Relaxed structures from a DFT study of interstitial H in amorphous In-Ga oxide (In:Ga = 3:1)

They can include metastable forms and reference structures, such as a clean host or a free molecule. Learned potentials proposed many of the starting structures, and made any amorphous part.

A periodic cell (Ga18HIn54O108, charge +1), relaxed in HSE06:
181
Lattice="13.2629 0 0 0 13.2629 0 0 0 13.2629" pbc="T T T"
Ga 2.075 3.361 0.033
In 10.648 12.743 0.029
O 8.612 6.031 0.061
O 4.333 10.071 0.053
O 1.577 1.324 0.158
O 9.221 1.297 0.164
Ga 7.442 1.54 0.437
O 5.213 7.552 0.387
O 10.649 8.835 0.502
O 12.357 11.675 0.843
O 4.017 12.721 0.777
O 0.709 4.338 0.887
O 0.951 9.41 0.934
O 7.732 9.136 0.961
In 7.371 4.826 1.136
In 2.582 10.836 1.094
O 9.499 11.43 1.129
In 10.465 2.557 1.275
In 4.053 6.137 1.391
O 2.201 7.005 1.429
In 12.134 5.392 1.484
In 9.116 7.632 1.49
In 5.579 9.264 1.621
O 6.383 11.415 1.553
O 5.462 4.7 1.832
O 2.769 2.906 1.87
In 11.269 10.274 2
In 1.941 0.975 2.203
O 6.804 1.357 2.157
O 8.736 3.65 2.258
O 10.555 6.376 2.313
O 11.8 3.562 2.377
In 5.472 13.05 2.424
In 0.727 8.121 2.578
In 8.143 10.688 2.577
O 1.602 12.11 2.62
O 7.809 6.376 2.735
In 1.408 4.576 2.817
In 4.552 3.188 2.877
O 3.709 10.218 2.851
O 0.087 6.221 3.054
O 4.63 7.594 3.082
O 9.676 9.271 3.07
O 10.2 1.479 3.209
O 3.739 0.62 3.301
O 11.383 11.991 3.282
O 0.162 1.008 3.367
Ga 13.146 12.449 3.439
O 12.47 9.261 3.542
O 6.668 9.363 3.538
O 3.323 4.875 3.572
In 9.505 5.298 3.7
In 7.953 2.347 3.774
In 6.496 7.209 4.021
O 8.463 12.131 4.035
Ga 10.039 13.064 3.998
Ga 3.525 8.709 4.075
In 3.327 11.94 4.072
In 12.034 2.414 4.174
O 1.711 8.784 4.256
O 5.547 11.971 4.347
O 5.752 2.568 4.377
O 0.589 3.739 4.51
H 13.068 6.799 4.513
In 10.676 8.696 4.79
O 10.869 4.132 4.924
O 8.209 4.119 5.001
Ga 6.015 10.216 5.045
O 5.689 5.535 5.103
O 0.265 11.705 5.101
Ga 3.87 5.34 5.244
O 9.698 6.885 5.169
Ga 0.328 9.833 5.205
O 8.36 1.195 5.407
O 12.885 7.006 5.475
O 4.407 9.441 5.527
O 10.956 0.214 5.582
In 7.114 12.82 5.747
O 3.355 7.009 5.788
O 2.722 1.413 5.941
In 12.511 4.948 5.931
O 6.756 7.91 5.96
O 2.78 11.769 5.967
In 4.769 2.007 6.119
O 11.926 9.812 6.107
Ga 6.849 4.636 6.162
In 1.531 3.06 6.314
O 12.601 2.654 6.41
O 3.623 3.913 6.401
O 9.42 9.36 6.504
O 6.956 10.794 6.473
In 1.427 7.296 6.625
In 9.666 4.191 6.676
In 12.251 12.233 6.724
O 1.342 9.355 6.777
O 5.507 0.285 6.869
Ga 9.701 0.793 6.914
O 1.13 5.151 6.88
In 8.582 7.433 6.871
In 4.978 7.768 7.004
Ga 2.339 13.245 6.954
O 6.257 3.259 7.244
O 8.627 12.621 7.285
O 8.054 5.406 7.365
Ga 8.597 10.785 7.384
O 11.2 5.252 7.538
In 3 10.376 7.495
O 0.624 0.099 7.677
O 9.32 2.455 7.73
O 5.238 6.02 8.079
In 11.242 9.344 8.057
O 11.156 0.303 8.158
In 12.549 1.921 8.345
O 4.596 9.361 8.264
In 4.557 4.032 8.384
O 3.092 12.389 8.449
O 1.185 2.987 8.451
O 9.945 7.559 8.537
O 1.976 6.926 8.603
O 12.4 11.134 8.557
O 4.026 1.976 8.68
Ga 1.321 5.088 8.768
O 12.544 7.905 8.839
In 5.007 0.021 8.901
In 7.646 2.888 8.934
O 9.677 10.577 8.899
Ga 11.536 6.316 9.015
O 7.226 8.537 8.963
O 6.445 11.696 9.225
Ga 6.036 9.905 9.358
In 0.939 12.162 9.445
O 1.904 10.243 9.523
O 12.96 5.129 9.577
O 2.94 4.553 9.725
O 6.62 1.253 9.819
In 6.199 6.141 9.882
Ga 8.732 7.978 9.884
In 1.105 8.238 9.918
In 10.883 12.097 9.859
In 2.463 2.434 10.042
O 6.032 3.996 9.987
O 12.092 2.128 10.325
O 8.078 6.341 10.447
O 1.724 0.574 10.603
O 8.894 3.376 10.554
In 7.617 12.831 10.647
O 9.549 0.236 10.717
O 10.983 6.191 10.832
O 5.207 9.534 10.951
O 12.792 12.482 10.967
O 4.61 6.6 11.091
In 3.288 10.534 11.102
O 4.387 12.347 11.103
Ga 3.091 5.568 11.314
O 1.398 6.319 11.332
O 9.52 8.674 11.318
In 10.298 2.098 11.385
In 5.779 2.456 11.475
In 12.843 4.85 11.641
In 9.326 5.119 11.627
O 13.127 8.941 11.565
O 1.068 3.273 11.652
O 2.724 8.567 11.674
In 0.078 1.252 11.814
O 3.777 2.179 11.762
O 10.714 11.192 11.849
O 7.452 11.204 11.881
In 11.329 7.926 12.019
Ga 4.558 8.216 12.077
In 3.066 0.241 12.309
In 13.065 10.884 12.378
O 1.895 11.51 12.436
O 6.497 0.539 12.463
O 10.93 3.93 12.59
In 9.002 10.125 12.711
In 5.668 11.738 12.809
In 1.249 7.673 12.945
O 11.66 1.256 13.018
O 6.977 3.208 13.018
O 3.315 4.782 12.963
O 12.591 6.543 13.064

A periodic cell (Ga18HIn54O108, charge +1), relaxed in r2SCAN:
181
Lattice="13.2629 0 0 0 13.2629 0 0 0 13.2629" pbc="T T T"
Ga 2.056 3.351 0.001
O 8.568 5.986 0.019
O 4.325 9.991 0.097
O 1.485 1.353 0.176
O 9.031 1.076 0.292
O 5.201 7.428 0.398
Ga 7.271 1.493 0.499
O 10.604 8.7 0.482
O 4.015 12.652 0.772
O 7.697 9.043 0.938
O 0.584 4.132 0.975
O 12.308 11.713 1.016
In 7.291 4.771 1.055
O 0.997 9.278 1.107
In 2.578 10.805 1.13
O 9.47 11.343 1.091
In 10.364 2.28 1.301
In 12.111 5.274 1.437
In 3.998 6.065 1.453
In 9.079 7.528 1.494
O 2.003 6.699 1.591
In 5.622 9.181 1.596
O 6.332 11.37 1.597
O 2.841 2.92 1.754
O 5.43 4.626 1.814
In 11.189 10.141 1.894
O 8.535 3.387 2.111
O 6.46 1.332 2.168
In 1.661 1.223 2.337
O 1.47 12.211 2.324
O 11.394 3.587 2.422
O 10.551 6.309 2.381
In 8.098 10.704 2.58
In 5.198 12.881 2.57
In 4.611 3.001 2.815
In 1.489 4.604 2.796
O 7.866 6.23 2.759
In 0.626 7.937 2.767
O 4.632 7.645 3.035
O 9.574 9.201 3.036
O 3.612 10.4 3
Ga 12.958 12.221 3.037
O 12.983 0.818 3.072
O 10.035 1.363 3.26
O 13.205 5.994 3.344
O 3.472 0.607 3.366
In 9.597 4.757 3.37
O 12.431 9.263 3.494
O 11.227 11.661 3.49
O 3.404 4.845 3.562
O 6.651 9.346 3.553
In 7.842 2.103 3.794
H 10.209 7.055 4.04
In 6.532 7.184 3.989
O 0.898 3.057 4.052
Ga 3.582 8.803 4.07
In 2.633 11.997 4.12
Ga 10.017 12.96 4.093
In 12.068 2.367 4.203
O 8.497 11.961 4.178
O 1.79 8.649 4.31
O 5.756 2.552 4.447
O 5.671 12.069 4.439
In 10.641 9.425 4.781
O 0.529 11.599 4.768
O 8.393 3.889 4.907
O 11.084 4.272 4.867
O 5.82 5.457 5.033
O 10.317 7.166 5.01
Ga 6.002 10.33 5.006
Ga 3.99 5.316 5.221
Ga 0.356 9.691 5.284
In 12.309 5.933 5.424
O 8.357 1.081 5.519
O 10.967 0.17 5.625
O 4.503 9.403 5.56
O 3.555 6.984 5.824
O 12.987 7.835 5.82
O 7.015 7.759 5.935
In 7.097 12.754 5.943
O 2.695 1.492 6.017
Ga 7.039 4.538 6.023
In 1.399 3.154 6.114
O 3.048 11.912 6.071
In 4.735 2.021 6.174
O 11.978 10.283 6.164
O 12.581 2.483 6.299
O 3.611 3.966 6.424
O 0.934 5.247 6.523
O 9.498 9.38 6.535
O 6.925 10.706 6.536
In 9.987 4.044 6.632
In 1.625 7.393 6.562
In 8.902 7.315 6.715
In 12.398 12.291 6.692
O 1.496 9.497 6.825
O 5.512 0.343 7.006
Ga 9.71 0.664 6.997
In 5.201 7.816 6.976
Ga 2.444 0.067 7.064
O 8.32 5.32 7.14
O 6.308 3.318 7.221
O 11.22 5.597 7.265
In 3.147 10.446 7.541
O 8.623 12.509 7.486
Ga 8.489 10.602 7.618
O 0.682 0.116 7.695
O 9.436 2.404 7.754
In 11.406 9.419 8.048
O 5.37 6.093 8.119
O 11.2 0.257 8.207
In 12.595 1.901 8.286
O 1.186 3.077 8.313
O 4.685 9.334 8.321
In 4.56 4.131 8.352
Ga 1.215 5.063 8.506
O 1.925 6.847 8.542
O 10.018 7.614 8.49
O 12.555 11.167 8.65
O 3.099 12.429 8.58
O 4.058 2.042 8.75
O 7.525 9.087 8.79
In 7.668 2.929 8.853
Ga 11.574 6.384 8.915
In 4.998 0.086 9.021
O 12.545 7.995 9.034
O 9.833 10.524 8.985
O 6.42 11.781 9.31
O 12.887 5.086 9.406
Ga 6.04 9.995 9.427
In 1.002 12.149 9.52
O 1.989 10.202 9.576
O 2.895 4.583 9.663
O 6.699 1.303 9.83
Ga 8.79 8.152 9.761
In 10.972 12.073 9.881
In 2.42 2.5 10.015
O 6.03 4 9.985
In 6.17 6.096 10.006
In 1.17 8.215 9.952
O 12.131 2.169 10.277
O 8.082 6.495 10.293
O 8.909 3.459 10.464
O 1.714 0.627 10.611
In 7.651 12.879 10.697
O 11.026 6.213 10.759
O 9.646 0.177 10.923
O 5.272 9.473 11.01
O 4.528 6.585 11.083
O 12.798 12.535 11.063
In 3.304 10.497 11.181
O 4.35 12.34 11.164
In 10.323 2.185 11.295
Ga 2.981 5.571 11.254
O 1.295 6.358 11.299
O 9.506 8.599 11.327
In 5.718 2.447 11.433
In 12.783 4.865 11.505
In 9.327 5.219 11.528
O 1.037 3.325 11.618
O 13.192 8.971 11.68
In 0.042 1.286 11.839
O 3.708 2.221 11.81
O 2.72 8.513 11.758
In 11.386 7.952 11.943
O 10.813 11.048 11.9
O 7.478 11.214 11.908
Ga 4.547 8.16 12.118
In 3.014 0.259 12.381
O 6.425 0.517 12.427
O 10.927 3.974 12.474
In 13.045 10.929 12.471
O 1.868 11.485 12.468
In 8.959 10.022 12.704
O 3.189 4.86 12.943
In 5.667 11.744 12.852
O 11.529 1.258 12.995
O 6.937 3.15 12.971
In 1.213 7.626 13.037
O 12.563 6.505 13.085
In 10.463 12.719 13.14

A periodic cell (Ga18HIn54O108, charge +1), relaxed in HSE06:
181
Lattice="13.2629 0 0 0 13.2629 0 0 0 13.2629" pbc="T T T"
Ga 2.057 3.356 0.012
O 1.494 1.311 0.135
O 4.356 9.997 0.113
O 5.2 7.448 0.377
Ga 7.277 1.444 0.529
O 10.621 8.711 0.48
O 9.015 0.93 0.615
O 4 12.659 0.775
O 0.641 4.167 0.975
In 7.352 4.748 1.044
O 7.723 9.029 0.957
O 1.004 9.272 1.029
O 12.272 11.699 1.019
In 2.595 10.768 1.118
O 9.492 11.272 1.137
In 10.361 2.253 1.417
In 12.129 5.257 1.372
In 4.022 6.08 1.428
In 9.094 7.494 1.43
O 2.04 6.733 1.546
In 5.634 9.159 1.596
O 6.353 11.372 1.611
O 2.835 2.829 1.747
O 5.456 4.626 1.719
In 11.225 10.093 1.958
O 6.317 1.405 2.133
In 1.775 1.046 2.236
O 8.566 3.422 2.211
O 10.521 6.222 2.171
O 1.438 12.082 2.332
O 11.469 3.597 2.376
In 8.11 10.618 2.557
In 5.186 12.853 2.583
In 4.608 3.041 2.713
O 7.844 6.245 2.705
In 0.657 7.959 2.724
In 1.48 4.643 2.799
O 4.678 7.63 3.021
O 3.607 10.356 2.999
O 9.669 9.131 3.142
Ga 12.958 12.242 3.116
O 13.2 0.818 3.16
O 10.402 1.37 3.339
O 13.189 6.04 3.277
O 3.447 0.44 3.403
O 3.423 4.871 3.497
In 9.607 4.926 3.476
O 12.579 9.377 3.451
O 11.21 11.764 3.512
O 6.676 9.325 3.556
In 7.636 2.294 3.771
In 6.569 7.18 3.995
In 12.153 2.408 4.149
O 0.857 3.25 4.149
Ga 3.597 8.753 4.062
In 2.577 11.883 4.14
H 9.979 7.478 4.249
Ga 9.885 13.116 4.22
O 1.815 8.563 4.308
O 8.751 11.595 4.314
O 5.627 2.614 4.42
O 5.823 12.043 4.396
In 10.281 10.192 4.832
O 0.499 11.612 4.841
O 11.094 4.225 4.88
O 9.965 6.768 4.915
O 8.317 0.834 4.979
O 8.35 3.926 4.959
O 5.827 5.471 5.039
Ga 6.035 10.309 5.017
Ga 3.996 5.309 5.179
Ga 0.215 9.614 5.21
In 12.287 5.898 5.388
O 4.535 9.373 5.528
O 3.546 6.959 5.821
O 12.945 7.782 5.772
O 10.849 13.214 5.827
O 2.68 1.504 6.047
O 7.002 7.742 5.958
In 7.068 12.779 5.975
In 1.38 3.165 6.148
Ga 7.031 4.621 6.106
O 11.908 10.284 6.146
O 3.082 11.891 6.073
In 4.685 2.071 6.172
O 12.602 2.373 6.309
O 3.606 3.992 6.416
O 0.913 5.258 6.542
In 1.597 7.397 6.51
In 9.961 4.035 6.625
O 9.44 9.417 6.564
O 6.904 10.742 6.567
In 8.916 7.322 6.694
In 12.496 12.244 6.7
O 1.439 9.496 6.755
O 5.53 0.425 6.992
In 5.171 7.797 6.964
Ga 2.474 0.05 7.056
O 6.292 3.333 7.225
O 8.33 5.321 7.219
Ga 9.828 0.564 7.264
O 11.202 5.581 7.253
In 3.08 10.416 7.535
O 8.53 12.577 7.528
O 9.301 2.332 7.605
O 0.717 0.093 7.713
Ga 8.432 10.613 7.69
In 11.368 9.447 8.03
O 5.383 6.083 8.119
In 12.683 1.889 8.305
O 1.206 3.103 8.332
O 4.668 9.344 8.278
O 11.264 0.288 8.395
In 4.551 4.136 8.354
Ga 1.222 5.103 8.495
O 1.917 6.889 8.505
O 9.998 7.653 8.467
O 12.56 11.175 8.648
O 3.128 12.421 8.573
O 4.05 2.053 8.742
In 7.64 2.909 8.849
O 7.532 9.156 8.841
Ga 11.566 6.411 8.879
In 5.004 0.107 9.001
O 12.535 8.021 8.967
O 9.849 10.612 8.965
O 6.399 11.8 9.326
O 12.895 5.13 9.39
Ga 5.996 10.014 9.409
In 1.003 12.149 9.536
O 1.981 10.204 9.561
O 2.904 4.596 9.655
O 6.689 1.298 9.849
Ga 8.785 8.154 9.769
In 1.138 8.222 9.92
In 2.436 2.511 10.031
O 6.03 3.988 9.997
In 6.174 6.073 10.003
In 10.997 12.063 9.976
O 12.19 2.186 10.281
O 8.065 6.519 10.293
O 8.954 3.46 10.378
O 1.707 0.638 10.596
O 11.006 6.265 10.71
In 7.643 12.87 10.723
O 9.612 0.224 10.945
O 5.237 9.477 10.983
O 4.546 6.577 11.08
O 12.833 12.506 11.103
In 10.368 2.203 11.245
In 3.292 10.492 11.172
O 4.352 12.313 11.181
Ga 2.999 5.568 11.251
O 1.326 6.369 11.264
O 9.531 8.646 11.308
In 5.755 2.443 11.461
In 12.798 4.868 11.456
In 9.347 5.219 11.467
O 1.059 3.324 11.627
O 13.173 8.98 11.644
In 0.035 1.275 11.85
O 3.753 2.187 11.784
O 2.728 8.522 11.751
In 11.385 7.947 11.944
O 10.79 11.102 11.934
O 7.471 11.207 11.931
Ga 4.547 8.161 12.096
In 3.027 0.242 12.344
O 10.963 4.007 12.344
O 6.45 0.496 12.441
In 13.068 10.904 12.521
O 1.881 11.47 12.467
In 8.979 10.038 12.707
O 3.212 4.839 12.932
In 5.661 11.735 12.868
O 11.471 1.284 12.985
O 7.043 3.1 12.966
O 12.59 6.49 13.02
In 1.222 7.615 12.998
O 8.532 5.973 13.197
In 10.491 12.709 13.257

A periodic cell (Ga18HIn54O108, charge +1), relaxed in r2SCAN:
181
Lattice="13.2629 0 0 0 13.2629 0 0 0 13.2629" pbc="T T T"
O 8.517 6.01 0.031
O 4.354 10.023 0.128
O 1.485 1.389 0.18
O 5.19 7.457 0.439
O 9.038 0.974 0.476
Ga 7.289 1.466 0.538
O 10.954 8.618 0.526
H 11.496 7.847 0.787
O 4.064 12.687 0.8
O 0.619 4.224 0.923
O 7.762 9.044 0.923
In 11.921 5.025 1.044
O 12.326 11.74 1
In 7.346 4.744 1.139
O 9.521 11.242 1.069
O 1.004 9.284 1.17
In 2.595 10.812 1.157
In 10.328 2.224 1.474
In 4 6.062 1.498
In 9.082 7.525 1.519
O 1.99 6.703 1.62
In 5.625 9.19 1.635
O 6.378 11.361 1.62
O 2.877 2.956 1.722
O 5.46 4.644 1.853
In 11.226 10.215 2.016
O 10.639 6.256 2.119
O 6.502 1.38 2.216
O 8.65 3.498 2.253
O 1.54 12.296 2.296
In 1.701 1.31 2.358
O 11.549 3.516 2.401
In 8.154 10.671 2.618
In 5.276 12.926 2.58
In 4.605 3.031 2.849
In 1.373 4.678 2.811
O 7.87 6.279 2.783
In 0.623 7.897 2.796
O 12.996 0.901 2.992
O 9.658 9.146 3.041
O 3.547 10.343 3.045
Ga 13.016 12.329 2.981
O 4.617 7.645 3.082
O 3.541 0.68 3.374
O 10.02 1.396 3.41
O 11.285 11.814 3.407
O 3.352 4.874 3.538
In 9.642 5.074 3.546
O 0.014 6.069 3.639
O 12.459 9.244 3.571
O 6.675 9.332 3.561
In 7.895 2.181 3.879
O 0.966 3.046 4.04
In 6.521 7.173 4.043
Ga 3.517 8.749 4.132
In 2.719 12.062 4.11
O 8.439 12.07 4.114
Ga 10.03 12.946 4.14
In 12.104 2.378 4.208
O 1.696 8.615 4.426
O 5.77 2.599 4.478
O 5.6 12.057 4.46
O 0.578 11.707 4.686
In 10.76 8.781 4.822
O 11.052 4.137 4.9
O 8.343 3.995 4.982
O 10.061 6.741 5.035
Ga 5.971 10.318 4.995
O 5.748 5.465 5.073
Ga 3.908 5.336 5.213
Ga 0.324 9.912 5.227
In 12.206 5.823 5.532
O 8.277 1.132 5.647
O 4.482 9.396 5.574
O 10.909 0.161 5.699
O 3.454 7.012 5.804
O 2.698 1.458 6.025
O 6.974 7.702 6.007
In 7.085 12.73 5.974
In 1.429 3.148 6.114
Ga 6.938 4.533 6.09
O 12.566 7.82 6.121
O 11.925 10.352 6.063
O 2.983 11.871 6.087
In 4.731 1.989 6.164
O 12.667 2.4 6.287
O 3.565 3.968 6.415
O 0.91 5.276 6.522
In 1.45 7.444 6.462
O 9.541 9.213 6.492
O 6.977 10.662 6.476
In 9.86 3.963 6.629
In 8.856 7.155 6.762
O 1.349 9.539 6.825
In 12.319 12.296 6.768
O 5.468 0.296 7.016
In 5.12 7.801 6.979
Ga 2.411 0.043 7.074
Ga 9.659 0.639 7.065
O 6.23 3.267 7.249
O 8.189 5.181 7.355
O 11.175 5.377 7.369
Ga 8.555 10.491 7.542
O 8.644 12.412 7.504
In 3.073 10.417 7.562
O 0.652 0.108 7.721
O 9.42 2.362 7.855
In 11.504 9.314 7.907
O 5.308 6.078 8.11
O 11.178 0.251 8.282
In 12.595 1.914 8.293
O 1.192 3.104 8.316
O 4.663 9.349 8.321
In 4.534 4.109 8.358
Ga 1.257 5.107 8.468
O 1.864 6.94 8.457
O 10.009 7.534 8.496
O 3.067 12.422 8.596
O 12.558 11.116 8.656
O 4.024 2.042 8.771
O 7.532 9.121 8.797
In 7.661 3.007 8.885
Ga 11.518 6.319 8.916
O 9.897 10.375 8.94
In 4.961 0.105 9.044
O 12.411 8.011 9.33
O 6.382 11.814 9.317
O 12.949 5.156 9.381
Ga 6.032 10.022 9.411
In 0.985 12.161 9.537
O 1.995 10.203 9.584
O 2.89 4.633 9.652
O 6.689 1.346 9.843
Ga 8.831 8.215 9.753
In 10.951 11.986 9.879
In 2.403 2.522 10.031
O 6.028 4.031 10.009
In 6.184 6.128 9.958
In 1.206 8.225 9.961
O 12.149 2.238 10.29
O 8.068 6.577 10.322
O 1.7 0.641 10.636
O 8.905 3.47 10.556
O 10.999 6.139 10.736
In 7.637 12.914 10.675
O 9.649 0.155 10.968
O 5.28 9.502 11.014
O 4.564 6.624 11.076
O 12.772 12.541 11.074
In 3.316 10.518 11.193
O 4.344 12.372 11.186
In 10.345 2.196 11.306
Ga 3.029 5.606 11.255
O 1.343 6.397 11.293
In 12.854 4.904 11.431
O 9.533 8.556 11.39
In 5.746 2.478 11.478
O 1.067 3.352 11.614
In 9.291 5.273 11.553
In 11.518 8.028 11.58
O 0.044 9.048 11.705
O 3.724 2.25 11.822
O 2.753 8.538 11.799
In 0.037 1.307 11.862
O 10.799 11 11.895
O 7.459 11.24 11.881
Ga 4.578 8.181 12.136
In 3.02 0.289 12.415
O 6.45 0.527 12.444
O 11.016 4.065 12.515
In 13.082 10.964 12.494
O 1.9 11.51 12.497
In 8.914 10.053 12.655
O 3.229 4.902 12.942
In 5.67 11.763 12.873
O 11.483 1.295 12.983
O 7.002 3.136 13.024
O 12.556 6.598 12.997
In 1.229 7.646 13.064
In 10.473 12.707 13.131
Ga 2.094 3.39 13.261

A periodic cell (Ga18HIn54O108, charge +1), relaxed in HSE06:
181
Lattice="13.2629 0 0 0 13.2629 0 0 0 13.2629" pbc="T T T"
Ga 2.073 3.378 0.04
O 8.504 5.988 0.009
O 4.323 10.046 0.127
O 1.481 1.357 0.178
O 5.17 7.496 0.422
O 9.051 0.964 0.476
Ga 7.298 1.438 0.544
O 10.953 8.594 0.525
H 11.482 7.838 0.83
O 12.25 11.723 0.846
O 4.021 12.711 0.818
O 7.759 9.04 0.892
O 0.642 4.245 0.951
O 9.504 11.242 1.03
In 7.363 4.723 1.128
In 11.926 5.006 1.052
O 0.992 9.248 1.157
In 2.551 10.782 1.161
In 10.309 2.2 1.494
In 4.005 6.099 1.467
In 9.071 7.527 1.489
O 2.011 6.719 1.619
In 5.624 9.208 1.612
O 6.354 11.358 1.609
O 2.874 2.869 1.76
O 5.464 4.685 1.813
In 11.251 10.261 1.973
O 10.592 6.21 2.075
O 6.551 1.325 2.228
In 1.78 1.138 2.297
O 11.602 3.447 2.347
O 8.653 3.5 2.264
O 1.457 12.156 2.391
In 8.154 10.674 2.571
In 5.268 12.925 2.59
In 4.588 3.14 2.848
In 1.377 4.709 2.826
O 7.873 6.292 2.775
In 0.626 7.932 2.807
O 9.677 9.178 2.986
O 3.559 10.305 3.019
O 4.64 7.627 3.066
O 13.175 0.892 3.211
Ga 13.059 12.332 3.287
O 3.493 0.513 3.412
O 10.066 1.404 3.426
O 11.307 11.857 3.368
O 3.363 4.884 3.541
O 6.693 9.32 3.526
In 9.613 5.118 3.561
O 13.244 6.099 3.556
O 12.445 9.28 3.552
In 7.885 2.195 3.872
In 6.52 7.174 4.029
Ga 3.544 8.721 4.117
In 2.733 11.932 4.15
O 8.473 12.016 4.089
Ga 10.017 12.957 4.142
In 12.146 2.451 4.204
O 0.899 3.23 4.156
O 5.722 2.568 4.43
O 1.735 8.604 4.417
O 5.639 12.034 4.442
In 10.716 8.867 4.784
O 11.059 4.207 4.867
O 0.573 11.626 4.883
O 8.356 3.992 4.981
O 10.102 6.816 5.015
Ga 6.009 10.299 4.971
O 5.778 5.443 5.051
Ga 3.943 5.326 5.22
Ga 0.289 9.746 5.33
In 12.242 5.886 5.475
O 4.532 9.359 5.534
O 8.295 1.085 5.567
O 10.906 0.084 5.713
O 3.498 6.991 5.826
O 6.984 7.673 5.99
O 12.745 7.862 5.977
In 7.071 12.732 5.953
O 2.69 1.496 6.062
Ga 6.981 4.568 6.107
O 11.891 10.297 6.113
O 3.035 11.868 6.116
In 4.721 2.025 6.152
In 1.401 3.17 6.166
O 12.603 2.449 6.324
O 3.59 3.977 6.43
In 1.532 7.405 6.517
O 9.511 9.237 6.476
O 6.975 10.671 6.468
In 9.918 4.001 6.622
O 0.916 5.292 6.57
In 8.889 7.189 6.735
In 12.333 12.259 6.768
O 1.425 9.485 6.868
O 5.487 0.351 6.992
Ga 9.662 0.635 7.045
In 5.154 7.81 6.982
Ga 2.407 0.047 7.056
O 6.256 3.299 7.251
O 8.253 5.228 7.314
O 11.2 5.473 7.32
Ga 8.539 10.521 7.533
O 8.604 12.447 7.487
In 3.077 10.438 7.61
O 0.65 0.104 7.709
O 9.393 2.384 7.785
In 11.443 9.364 7.972
O 5.321 6.089 8.13
O 11.169 0.261 8.269
In 12.593 1.893 8.295
O 1.181 3.103 8.348
O 4.682 9.367 8.291
In 4.547 4.113 8.367
Ga 1.243 5.104 8.507
O 1.878 6.922 8.518
O 9.994 7.578 8.499
O 3.066 12.452 8.597
O 12.553 11.142 8.655
O 4.033 2.058 8.785
O 7.531 9.151 8.833
In 7.668 2.976 8.886
Ga 11.526 6.354 8.908
O 9.878 10.457 8.908
In 4.968 0.131 9.003
O 12.429 8.023 9.257
O 6.349 11.835 9.328
O 12.923 5.157 9.401
Ga 6.019 10.04 9.422
In 0.982 12.18 9.527
O 1.983 10.227 9.614
O 2.897 4.614 9.668
Ga 8.794 8.183 9.767
O 6.684 1.346 9.853
In 10.928 12.041 9.863
In 2.411 2.517 10.044
O 6.041 4.016 10.014
In 6.164 6.104 9.986
In 1.189 8.234 9.966
O 12.148 2.213 10.28
O 8.044 6.557 10.33
O 8.926 3.47 10.538
O 1.689 0.647 10.641
O 10.977 6.179 10.719
In 7.613 12.913 10.692
O 9.609 0.195 10.934
O 5.228 9.487 10.989
O 12.766 12.547 11.044
O 4.553 6.592 11.103
In 3.292 10.517 11.231
O 4.322 12.351 11.21
In 10.354 2.197 11.297
Ga 3.015 5.576 11.275
O 1.341 6.381 11.309
In 12.857 4.905 11.439
O 9.516 8.57 11.384
In 5.75 2.468 11.485
In 9.301 5.266 11.539
O 1.062 3.339 11.641
In 11.48 8.006 11.638
O 0.001 9.022 11.682
O 3.74 2.223 11.809
O 2.723 8.529 11.801
O 10.724 11.035 11.814
In 0.029 1.304 11.857
O 7.397 11.233 11.87
Ga 4.548 8.175 12.113
In 3.018 0.282 12.396
In 13.061 10.953 12.418
O 6.445 0.52 12.451
O 11.043 4.089 12.48
O 1.87 11.497 12.515
In 8.882 10.081 12.62
In 5.631 11.781 12.887
O 11.475 1.303 12.956
O 6.992 3.109 13.04
O 3.225 4.867 12.961
O 12.554 6.572 12.997
In 1.213 7.621 13.068
In 10.496 12.698 13.113
